Relaxed structures from a DFT study of the Si adatom on Si-terminated CrB-type ZrSi(010)

They can include metastable forms and reference structures, such as a clean host or a free molecule. Learned potentials proposed many of the starting structures, and made any amorphous part.

The clean face (4 Si and 4 Zr atoms), relaxed in r2SCAN with the first 2 atoms held:
8
Lattice="3.7602 0 0 0 3.769 0 0 0 23" pbc="T T F"
Si 0.94 1.885 6.5
Zr 2.82 0 7.168
Zr 0.94 1.885 9.299
Si 2.82 0 9.916
Si 0.94 0 11.555
Zr 2.82 1.885 12.13
Zr 0.94 0 14.347
Si 2.82 1.885 14.864

A slab (32 Si and 32 Zr atoms), relaxed in r2SCAN with the first 16 atoms held:
64
Lattice="7.5203 -7.5379 0 7.5203 7.5379 0 0 0 23" pbc="T T F"
Si 8.46 -5.653 6.5
Si 4.7 -1.885 6.5
Si 8.46 -1.885 6.5
Si 12.22 -1.885 6.5
Si 4.7 1.885 6.5
Si 8.46 1.885 6.5
Si 12.22 1.885 6.5
Si 8.46 5.653 6.5
Zr 6.58 -3.769 7.168
Zr 10.34 -3.769 7.168
Zr 2.82 0 7.168
Zr 6.58 0 7.168
Zr 10.34 0 7.168
Zr 14.101 0 7.168
Zr 6.58 3.769 7.168
Zr 10.34 3.769 7.168
Zr 8.46 -5.653 9.297
Zr 4.7 -1.885 9.297
Zr 8.46 -1.885 9.297
Zr 12.22 -1.885 9.297
Zr 4.7 1.885 9.297
Zr 8.46 1.885 9.297
Zr 12.22 1.885 9.297
Zr 8.46 5.653 9.297
Si 6.58 -3.769 9.917
Si 10.34 -3.769 9.917
Si 2.82 0 9.917
Si 6.58 0 9.917
Si 10.34 0 9.917
Si 14.101 0 9.917
Si 6.58 3.769 9.917
Si 10.34 3.769 9.917
Si 4.7 -3.769 11.557
Si 8.46 -3.769 11.557
Si 0.94 0 11.557
Si 4.7 0 11.557
Si 8.46 0 11.557
Si 12.22 0 11.557
Si 4.7 3.769 11.557
Si 8.46 3.769 11.557
Zr 6.58 -5.653 12.136
Zr 2.82 -1.884 12.136
Zr 6.58 -1.884 12.136
Zr 10.34 -1.885 12.136
Zr 2.82 1.885 12.136
Zr 6.58 1.885 12.136
Zr 10.34 1.885 12.136
Zr 6.58 5.653 12.136
Zr 4.7 -3.769 14.348
Zr 8.46 -3.769 14.348
Zr 0.94 0 14.348
Zr 4.7 0 14.348
Zr 8.46 0 14.348
Zr 12.22 0 14.348
Zr 4.7 3.769 14.348
Zr 8.46 3.769 14.348
Si 6.58 -5.653 14.871
Si 2.82 -1.884 14.871
Si 6.58 -1.884 14.871
Si 10.34 -1.885 14.871
Si 2.82 1.885 14.871
Si 6.58 1.885 14.871
Si 10.34 1.885 14.871
Si 6.58 5.653 14.871

A slab (33 Si and 32 Zr atoms), relaxed in r2SCAN with the first 16 atoms held:
65
Lattice="7.5203 -7.5379 0 7.5203 7.5379 0 0 0 23" pbc="T T F"
Si 8.46 -5.653 6.5
Si 4.7 -1.885 6.5
Si 8.46 -1.885 6.5
Si 12.22 -1.885 6.5
Si 4.7 1.885 6.5
Si 8.46 1.885 6.5
Si 12.22 1.885 6.5
Si 8.46 5.653 6.5
Zr 6.58 -3.769 7.168
Zr 10.34 -3.769 7.168
Zr 2.82 0 7.168
Zr 6.58 0 7.168
Zr 10.34 0 7.168
Zr 14.101 0 7.168
Zr 6.58 3.769 7.168
Zr 10.34 3.769 7.168
Zr 8.46 -5.653 9.305
Zr 4.7 -1.884 9.292
Zr 8.46 -1.886 9.304
Zr 12.22 -1.884 9.292
Zr 4.694 1.885 9.299
Zr 8.46 1.885 9.295
Zr 12.226 1.884 9.299
Zr 8.46 5.655 9.304
Si 6.583 -3.772 9.922
Si 10.338 -3.772 9.922
Si 2.817 0.003 9.922
Si 6.577 0.002 9.913
Si 10.343 0.002 9.913
Si 14.103 0.003 9.922
Si 6.577 3.767 9.913
Si 10.343 3.767 9.913
Si 8.46 0.008 11.55
Si 8.46 3.761 11.55
Si 4.705 -3.771 11.552
Si 8.46 -3.776 11.566
Si 0.94 0.007 11.566
Si 4.695 0.002 11.552
Si 12.225 0.002 11.552
Si 4.695 3.767 11.552
Zr 2.828 -1.897 12.127
Zr 6.572 -1.872 12.127
Zr 10.349 -1.872 12.127
Zr 6.574 1.885 12.132
Zr 10.347 1.885 12.132
Zr 6.572 5.641 12.127
Zr 6.574 -5.653 12.165
Zr 2.826 1.885 12.165
Zr 4.702 -3.758 14.331
Zr 4.698 -0.011 14.331
Zr 8.46 0.018 14.346
Zr 12.222 -0.012 14.331
Zr 4.698 3.78 14.331
Zr 8.46 3.751 14.346
Zr 8.46 -3.711 14.364
Zr 0.94 -0.059 14.364
Si 6.605 -5.654 14.931
Si 2.831 -1.91 14.866
Si 6.569 -1.859 14.866
Si 10.351 -1.859 14.866
Si 2.794 1.884 14.931
Si 6.562 1.885 14.87
Si 10.358 1.885 14.87
Si 6.568 5.628 14.866
Si 8.46 -5.654 16.398

A slab (33 Si and 32 Zr atoms), relaxed in r2SCAN with the first 16 atoms held:
65
Lattice="7.5203 -7.5379 0 7.5203 7.5379 0 0 0 23" pbc="T T F"
Si 8.46 -5.653 6.5
Si 4.7 -1.885 6.5
Si 8.46 -1.885 6.5
Si 12.22 -1.885 6.5
Si 4.7 1.885 6.5
Si 8.46 1.885 6.5
Si 12.22 1.885 6.5
Si 8.46 5.653 6.5
Zr 6.58 -3.769 7.168
Zr 10.34 -3.769 7.168
Zr 2.82 0 7.168
Zr 6.58 0 7.168
Zr 10.34 0 7.168
Zr 14.101 0 7.168
Zr 6.58 3.769 7.168
Zr 10.34 3.769 7.168
Zr 8.46 -5.659 9.294
Zr 4.7 -1.879 9.294
Zr 8.461 -1.884 9.297
Zr 12.22 -1.884 9.298
Zr 4.7 1.879 9.294
Zr 8.461 1.884 9.298
Zr 12.22 1.884 9.298
Zr 8.46 5.659 9.294
Si 6.58 -3.769 9.912
Si 10.341 -3.778 9.917
Si 2.82 0 9.941
Si 6.581 0 9.918
Si 10.341 0 9.915
Si 14.1 0 9.918
Si 6.58 3.769 9.912
Si 10.34 3.778 9.917
Si 4.697 -3.757 11.551
Si 8.463 -3.781 11.551
Si 0.933 0 11.57
Si 4.707 0 11.569
Si 8.469 0 11.554
Si 12.212 0 11.554
Si 4.697 3.757 11.551
Si 8.463 3.78 11.551
Zr 6.561 -5.645 12.124
Zr 6.6 -1.893 12.124
Zr 10.34 -1.892 12.136
Zr 6.6 1.893 12.124
Zr 10.341 1.892 12.136
Zr 6.561 5.645 12.124
Zr 2.82 -1.883 12.17
Zr 2.82 1.883 12.169
Zr 4.714 -3.76 14.333
Zr 8.447 -3.778 14.333
Zr 8.477 0 14.341
Zr 12.204 0 14.341
Zr 4.714 3.76 14.333
Zr 8.447 3.778 14.333
Zr 0.877 0 14.375
Zr 4.763 0 14.375
Si 6.555 -5.639 14.867
Si 2.82 -1.856 14.942
Si 6.606 -1.898 14.867
Si 10.341 -1.902 14.867
Si 2.82 1.856 14.942
Si 6.606 1.898 14.867
Si 10.34 1.902 14.867
Si 6.555 5.64 14.867
Si 2.82 0 16.409
